Relaxed crystal structures

Fe5AlSi4 (P212121), relaxed in r2SCAN:
{"group": "P2_12_12_1", "cell": {"a": 4.484, "b": 4.48, "c": 22.403}, "sites": [["Fe", "4a", 0.1233, 0.1311, 0.0257], ["Fe", "4a", 0.1414, 0.1151, 0.2289], ["Fe", "4a", 0.1618, 0.1468, 0.4301], ["Fe", "4a", 0.1326, 0.1479, 0.6288], ["Fe", "4a", 0.1337, 0.1571, 0.8255], ["Si", "4a", 0.8506, 0.8279, 0.1686], ["Al", "4a", 0.8613, 0.8408, 0.3704], ["Si", "4a", 0.8568, 0.8421, 0.5701], ["Si", "4a", 0.8393, 0.8692, 0.7695], ["Si", "4a", 0.8232, 0.8512, 0.9678]]}
